Relaxed surfaces of In3AsTe3 (I-43m)

Miller indices refer to the conventional cell with roughly a = 12.3 Å. A slab's termination, or an adsorbate's site, needn't be the most stable one. Unless it was free, the lattice is the bulk crystal's, which may come from another functional.

A (431) slab (20 As, 60 In and 60 Te atoms), relaxed in r2SCAN+rVV10 with the first 84 atoms held:
140
Lattice="10.6893 0 0 3.5631 36.3366 0 0 0 29.8493" pbc="T T F"
In 5.559 32.283 11.462
Te 8.134 4.988 11.693
In 5.345 5.241 11.68
In 8.908 14.325 11.68
Te 4.493 23.14 11.746
In 12.257 23.115 11.753
Te 11.698 14.463 11.893
As 8.118 32.691 11.885
As 4.555 11.958 12.011
In 8.694 30.132 11.994
Te 11.619 30.124 12.019
Te 0.617 2.811 12.232
As 7.715 20.963 12.285
In 1.996 11.795 12.576
In 9.122 18.812 12.817
In 1.782 0.349 12.89
In 12.471 27.602 12.89
Te 4.571 0.119 12.997
As 11.681 18.241 12.959
Te 4.571 27.809 13.036
In 5.13 9.644 13.108
Te 8.056 9.625 13.09
Te 8.134 25.179 13.243
Te 1.008 7.103 13.269
In 8.908 6.988 13.495
Te 4.18 16.018 13.509
In 5.345 25.156 13.495
Te 11.306 34.279 13.535
In 9.122 22.5 13.882
In 1.782 4.542 14.101
Te 4.571 31.541 14.114
In 12.471 31.795 14.101
In 5.13 13.332 14.173
Te 8.056 13.358 14.167
Te 4.571 4.68 14.313
As 11.681 22.908 14.306
As 8.118 2.175 14.432
Te 4.493 20.341 14.44
In 12.257 20.349 14.415
As 11.278 11.18 14.706
Te 7.743 29.364 14.652
In 5.559 2.012 14.997
In 1.996 9.029 15.238
In 5.345 17.819 15.311
In 8.908 26.903 15.311
As 4.555 8.458 15.379
Te 11.698 26.673 15.417
Te 8.134 18.026 15.457
Te 4.493 36.179 15.51
In 12.257 36.197 15.529
Te 11.698 15.396 15.663
Te 8.134 33.657 15.69
Te 7.743 6.235 15.929
In 8.908 15.373 15.916
In 5.345 33.541 15.916
Te 4.18 24.496 15.956
In 1.996 12.717 16.303
Te 8.134 21.758 16.534
In 5.345 22.012 16.521
In 8.908 31.096 16.521
In 8.694 3.549 16.594
Te 0.93 3.575 16.588
As 4.555 13.125 16.726
Te 11.698 31.234 16.734
In 5.13 10.566 16.835
Te 8.056 10.558 16.86
As 4.555 28.729 16.853
As 4.152 1.398 17.126
Te 11.306 19.581 17.073
In 12.685 28.566 17.417
In 8.908 8.036 17.731
In 1.782 17.12 17.731
In 9.122 35.582 17.659
Te 4.571 16.89 17.838
As 11.681 35.012 17.8
Te 1.008 8.243 17.878
In 5.13 26.414 17.95
Te 8.056 26.396 17.931
Te 4.571 5.613 18.084
Te 11.698 23.874 18.111
In 1.782 5.59 18.337
In 8.908 23.759 18.337
Te 4.18 32.789 18.35
Te 7.743 14.713 18.377
As 8.334 31.621 7.219
Te 11.575 28.923 7.435
In 6.128 31.305 8.313
Te 4.613 26.644 8.389
In 9.078 29.499 8.536
Te 7.892 35.644 8.482
Te 8.161 23.857 8.69
In 12.612 27.06 9.037
Te 11.704 32.848 9.277
In 8.959 33.291 9.421
As 11.661 21.719 9.593
In 5.737 24.438 9.659
As 4.151 30.711 9.782
Te 4.312 19.203 9.861
Te 3.873 3.469 10.08
In 9.163 21.826 10.342
In 5.305 1.075 10.402
In 5.64 28.604 10.419
Te 8.084 1.253 10.54
As 8.2 27.998 10.483
Te 8.091 16.94 10.764
Te 4.523 34.904 10.829
Te 4.928 7.892 10.889
In 12.468 19.605 10.91
In 12.36 34.96 10.94
Te 11.259 25.785 11.067
In 5.415 17.305 11.429
In 2.264 21.404 18.298
In 9.312 12.48 18.385
In 5.552 2.912 18.799
In 5.41 30.284 18.848
Te 1.217 12.355 19.011
Te 8.241 30.311 19.106
As 8.13 3.306 19.156
Te 4.786 21.35 19.174
Te 0.907 0.586 19.258
In 8.659 0.753 19.39
In 10.014 32.852 19.393
In 5.62 7.735 19.549
Te 4.378 10.112 19.559
In 12.884 25.844 19.725
As 11.416 27.986 19.698
In 5.629 34.531 20.136
Te 8.181 7.28 20.307
As 4.657 25.151 20.281
Te 8.365 34.995 20.419
In 2.131 2.651 20.689
Te 0.728 4.942 20.836
In 12.955 29.756 20.897
In 4.89 27.582 21.065
Te 4.673 2.188 21.446
As 4.789 30.077 21.545
Te 11.335 31.786 21.84
In 13.017 34.075 22.043
Te 8.05 0.001 22.075
Te 4.882 33.388 22.58
